Relaxed structures from a DFT study of the etch step CH3Cl(g) → CH3 (on 1 O) + Cl (on 1 W) (CH3Cl breaking its C-Cl bond) on bare monoclinic WO3(001)

They can include metastable forms and reference structures, such as a clean host or a free molecule. Learned potentials proposed many of the starting structures, and made any amorphous part.

A slab (1 C, 1 Cl, 3 H, 96 O and 32 W atoms), relaxed in r2SCAN+rVV10 with the first 64 atoms held:
133
Lattice="10.4162 0 0 -0.0416 10.4161 0 0 0 30" pbc="T T F"
O 4.424 1.112 6
O 9.318 1.441 6.007
O 9.612 6.32 6
O 4.089 6.649 6.007
W 4.149 1.048 7.661
W 9.277 1.123 7.662
O 8.126 4.812 7.746
O 2.88 4.854 7.699
W 4.048 6.331 7.662
W 9.336 6.256 7.661
O 2.897 10.02 7.746
O 8.067 10.062 7.699
O 2.665 2.281 7.782
O 5.561 5.127 7.781
O 7.852 7.489 7.782
O 0.332 10.335 7.781
O 7.856 2.3 8.171
O 0.109 2.528 8.24
O 5.28 2.561 8.194
O 0.368 5.108 8.168
O 2.628 7.508 8.171
O 5.297 7.737 8.24
O 0.051 7.769 8.194
O 5.555 10.316 8.168
W 1.564 3.659 8.407
W 6.673 3.763 8.408
W 6.751 8.867 8.407
W 1.444 8.971 8.408
O 9.296 0.739 9.964
O 3.805 1.02 9.976
O 4.067 5.947 9.964
O 8.992 6.228 9.976
O 1.916 3.687 10.095
O 6.723 4.072 10.104
O 7.103 8.895 10.095
O 1.494 9.28 10.104
W 4.215 0.994 11.665
W 9.344 1.102 11.664
O 0.459 2.131 11.727
O 5.624 2.179 11.666
O 8.207 2.538 11.728
O 0.05 4.708 11.725
W 9.402 6.202 11.665
W 4.115 6.31 11.664
O 5.646 7.339 11.727
O 0.395 7.387 11.666
O 2.979 7.746 11.728
O 5.237 9.916 11.725
O 3.039 2.491 12.233
O 5.211 4.751 12.222
O 2.626 5.152 12.223
O 8.226 7.699 12.233
O -0.018 9.959 12.222
O 7.813 10.36 12.223
W 1.601 3.622 12.293
W 6.707 3.693 12.293
O 7.883 5.107 12.284
W 6.788 8.83 12.293
W 1.478 8.902 12.293
O 2.654 10.315 12.284
O 4.554 1.029 13.857
O 9.432 1.367 13.868
O 9.741 6.237 13.857
O 4.203 6.575 13.868
O 6.745 3.254 13.976
O 1.2 3.59 13.987
O 1.513 8.461 13.976
O 6.391 8.797 13.988
W 9.467 0.917 15.549
W 4.151 0.995 15.549
O 3.066 4.717 15.549
W 4.238 6.124 15.549
O 2.717 2.131 15.602
O 8.326 4.678 15.635
O 5.745 5.085 15.618
W 9.346 6.204 15.558
O 7.914 7.342 15.622
O 3.096 9.88 15.611
O 8.252 9.927 15.554
O 0.516 10.293 15.618
O 7.97 2.083 16.116
O 5.294 2.494 16.107
O 0.493 5.128 16.115
O 2.744 7.292 16.12
O 0.074 7.705 16.12
O 5.672 10.336 16.113
O 0.131 2.443 16.184
W 6.826 3.511 16.177
W 1.538 3.621 16.174
O 5.321 7.65 16.181
W 1.603 8.724 16.179
W 6.723 8.832 16.178
O 9.456 0.528 17.733
O 3.835 0.944 17.734
O 4.226 5.739 17.729
O 9.069 6.159 17.778
O 1.964 3.597 17.861
O 6.859 3.861 17.879
O 7.131 8.82 17.869
O 1.662 9.106 17.877
W 9.515 0.842 19.428
W 4.187 0.969 19.423
W 4.285 6.044 19.427
W 9.4 6.183 19.479
O 0.493 2.041 19.629
O 5.659 2.068 19.613
O 0.157 4.694 19.636
O 5.673 7.25 19.638
O 0.45 7.317 19.568
O 8.335 2.316 19.676
O 3.115 7.541 19.67
O 5.327 9.916 19.652
O 3.109 2.359 20.049
O 8.275 7.576 20.036
O 5.361 4.675 20.058
O 2.8 5.037 20.091
O 8.024 4.974 20.071
O 0.146 9.896 20.077
O 2.829 10.206 20.142
O 7.994 10.235 20.098
W 6.912 3.484 20.165
W 1.606 3.576 20.156
W 1.695 8.696 20.159
W 6.783 8.789 20.155
O 6.885 3.201 21.831
O 1.319 3.501 21.819
O 1.651 8.387 21.821
O 6.504 8.716 21.822
Cl 9.887 6.062 22.286
H 9.471 8.392 22.258
C 9.309 7.611 22.993
H 8.256 7.496 23.223
H 9.91 7.782 23.88

A slab (1 C, 1 Cl, 3 H, 96 O and 32 W atoms), relaxed in r2SCAN+rVV10 with the first 64 atoms held:
133
Lattice="10.4162 0 0 -0.0416 10.4161 0 0 0 30" pbc="T T F"
O 4.424 1.112 6
O 9.318 1.441 6.007
O 9.612 6.32 6
O 4.089 6.649 6.007
W 4.149 1.048 7.661
W 9.277 1.123 7.662
O 8.126 4.812 7.746
O 2.88 4.854 7.699
W 4.048 6.331 7.662
W 9.336 6.256 7.661
O 2.897 10.02 7.746
O 8.067 10.062 7.699
O 2.665 2.281 7.782
O 5.561 5.127 7.781
O 7.852 7.489 7.782
O 0.332 10.335 7.781
O 7.856 2.3 8.171
O 0.109 2.528 8.24
O 5.28 2.561 8.194
O 0.368 5.108 8.168
O 2.628 7.508 8.171
O 5.297 7.737 8.24
O 0.051 7.769 8.194
O 5.555 10.316 8.168
W 1.564 3.659 8.407
W 6.673 3.763 8.408
W 6.751 8.867 8.407
W 1.444 8.971 8.408
O 9.296 0.739 9.964
O 3.805 1.02 9.976
O 4.067 5.947 9.964
O 8.992 6.228 9.976
O 1.916 3.687 10.095
O 6.723 4.072 10.104
O 7.103 8.895 10.095
O 1.494 9.28 10.104
W 4.215 0.994 11.665
W 9.344 1.102 11.664
O 0.459 2.131 11.727
O 5.624 2.179 11.666
O 8.207 2.538 11.728
O 0.05 4.708 11.725
W 9.402 6.202 11.665
W 4.115 6.31 11.664
O 5.646 7.339 11.727
O 0.395 7.387 11.666
O 2.979 7.746 11.728
O 5.237 9.916 11.725
O 3.039 2.491 12.233
O 5.211 4.751 12.222
O 2.626 5.152 12.223
O 8.226 7.699 12.233
O -0.018 9.959 12.222
O 7.813 10.36 12.223
W 1.601 3.622 12.293
W 6.707 3.693 12.293
O 7.883 5.107 12.284
W 6.788 8.83 12.293
W 1.478 8.902 12.293
O 2.654 10.315 12.284
O 4.554 1.029 13.857
O 9.432 1.367 13.868
O 9.741 6.237 13.857
O 4.203 6.575 13.868
O 6.74 3.253 13.977
O 1.203 3.587 13.987
O 1.508 8.458 13.976
O 6.394 8.792 13.988
W 9.465 0.917 15.549
W 4.153 0.983 15.549
W 4.237 6.125 15.549
O 2.722 2.128 15.609
O 3.069 4.715 15.552
O 8.327 4.67 15.618
O 5.747 5.085 15.62
W 9.348 6.19 15.558
O 7.919 7.336 15.639
O 3.095 9.876 15.599
O 8.253 9.924 15.551
O 0.515 10.291 15.618
O 7.968 2.083 16.113
O 5.295 2.493 16.124
O 0.497 5.123 16.111
O 2.743 7.292 16.114
O 0.073 7.698 16.13
O 5.676 10.336 16.101
O 0.133 2.441 16.184
W 6.821 3.51 16.176
W 1.544 3.613 16.177
O 5.322 7.65 16.18
W 1.596 8.719 16.177
W 6.726 8.828 16.178
O 9.45 0.533 17.727
O 3.836 0.908 17.73
O 4.224 5.749 17.728
O 9.071 6.108 17.783
O 1.967 3.591 17.865
O 6.881 3.882 17.877
O 7.119 8.836 17.871
O 1.664 9.104 17.873
W 9.511 0.846 19.423
W 4.203 0.961 19.416
W 4.279 6.059 19.425
O 5.664 2.078 19.541
W 9.415 6.168 19.481
O 0.5 2.027 19.64
O 0.165 4.671 19.639
O 0.45 7.3 19.559
O 5.662 7.259 19.65
O 8.339 2.324 19.658
O 3.099 7.532 19.661
O 5.333 9.921 19.701
O 5.372 4.682 20.046
O 8.269 7.568 19.987
O 3.119 2.344 20.052
W 6.904 3.489 20.143
O 2.812 5.023 20.1
O 8.046 4.965 20.147
O 0.14 9.883 20.05
O 2.827 10.2 20.14
O 7.998 10.242 20.107
W 1.618 3.566 20.161
W 1.688 8.712 20.158
W 6.807 8.782 20.174
O 6.831 3.141 21.798
O 1.328 3.49 21.825
O 1.642 8.394 21.816
O 6.558 8.681 21.841
Cl 9.96 6.297 22.289
H 9.312 4.047 22.604
H 7.964 5.189 22.915
C 9.017 4.982 23.066
H 9.283 5 24.118

A slab (96 O and 32 W atoms), relaxed in r2SCAN+rVV10 with the first 64 atoms held:
128
Lattice="10.4162 0 0 -0.0416 10.4161 0 0 0 30" pbc="T T F"
O 4.424 1.112 6
O 9.318 1.441 6.007
O 9.612 6.32 6
O 4.089 6.649 6.007
W 4.149 1.048 7.661
W 9.277 1.123 7.662
O 8.126 4.812 7.746
O 2.88 4.854 7.699
W 4.048 6.331 7.662
W 9.336 6.256 7.661
O 2.897 10.02 7.746
O 8.067 10.062 7.699
O 2.665 2.281 7.782
O 5.561 5.127 7.781
O 7.852 7.489 7.782
O 0.332 10.335 7.781
O 7.856 2.3 8.171
O 0.109 2.528 8.24
O 5.28 2.561 8.194
O 0.368 5.108 8.168
O 2.628 7.508 8.171
O 5.297 7.737 8.24
O 0.051 7.769 8.194
O 5.555 10.316 8.168
W 1.564 3.659 8.407
W 6.673 3.763 8.408
W 6.751 8.867 8.407
W 1.444 8.971 8.408
O 9.296 0.739 9.964
O 3.805 1.02 9.976
O 4.067 5.947 9.964
O 8.992 6.228 9.976
O 1.916 3.687 10.095
O 6.723 4.072 10.104
O 7.103 8.895 10.095
O 1.494 9.28 10.104
W 4.215 0.994 11.665
W 9.344 1.102 11.664
O 0.459 2.131 11.727
O 5.624 2.179 11.666
O 8.207 2.538 11.728
O 0.05 4.708 11.725
W 9.402 6.202 11.665
W 4.115 6.31 11.664
O 5.646 7.339 11.727
O 0.395 7.387 11.666
O 2.979 7.746 11.728
O 5.237 9.916 11.725
O 3.039 2.491 12.233
O 5.211 4.751 12.222
O 2.626 5.152 12.223
O 8.226 7.699 12.233
O -0.018 9.959 12.222
O 7.813 10.36 12.223
W 1.601 3.622 12.293
W 6.707 3.693 12.293
O 7.883 5.107 12.284
W 6.788 8.83 12.293
W 1.478 8.902 12.293
O 2.654 10.315 12.284
O 4.554 1.029 13.857
O 9.432 1.367 13.868
O 9.741 6.237 13.857
O 4.203 6.575 13.868
O 6.739 3.255 13.977
O 1.204 3.59 13.988
O 1.51 8.463 13.977
O 6.391 8.799 13.988
W 9.464 0.923 15.551
W 4.153 0.99 15.551
O 2.724 2.134 15.616
O 3.065 4.721 15.559
O 8.321 4.675 15.616
O 5.742 5.086 15.626
W 4.236 6.131 15.551
W 9.339 6.198 15.551
O 7.911 7.343 15.616
O 3.092 9.883 15.616
O 8.252 9.929 15.559
O 0.512 10.294 15.626
O 7.97 2.086 16.114
O 5.296 2.493 16.124
O 0.487 5.128 16.115
O 2.741 7.295 16.114
O 0.068 7.701 16.124
O 5.674 10.337 16.114
O 0.132 2.445 16.181
W 6.822 3.514 16.183
W 1.539 3.624 16.181
O 5.32 7.653 16.18
W 1.593 8.722 16.183
W 6.726 8.832 16.181
O 9.451 0.548 17.738
O 3.844 0.927 17.747
O 4.223 5.757 17.738
O 9.032 6.135 17.747
O 1.947 3.606 17.872
O 6.881 3.878 17.883
O 7.133 8.814 17.872
O 1.651 9.087 17.883
W 9.507 0.851 19.436
W 4.188 0.964 19.437
W 4.278 6.059 19.436
W 9.376 6.172 19.437
O 5.648 2.087 19.61
O 0.418 7.296 19.611
O 0.476 2.059 19.655
O 8.32 2.319 19.683
O 0.155 4.719 19.689
O 5.663 7.267 19.657
O 3.09 7.527 19.682
O 5.342 9.927 19.69
O 3.092 2.342 20.057
O 5.381 4.696 20.06
O 2.817 5.02 20.103
O 8.061 4.977 20.15
O 8.278 7.55 20.057
O 0.152 9.904 20.061
O 2.832 10.185 20.15
O 8.004 10.228 20.103
W 6.903 3.491 20.182
W 1.605 3.578 20.184
W 1.674 8.699 20.183
W 6.793 8.786 20.185
O 6.854 3.181 21.839
O 1.34 3.506 21.847
O 1.626 8.389 21.839
O 6.528 8.715 21.848
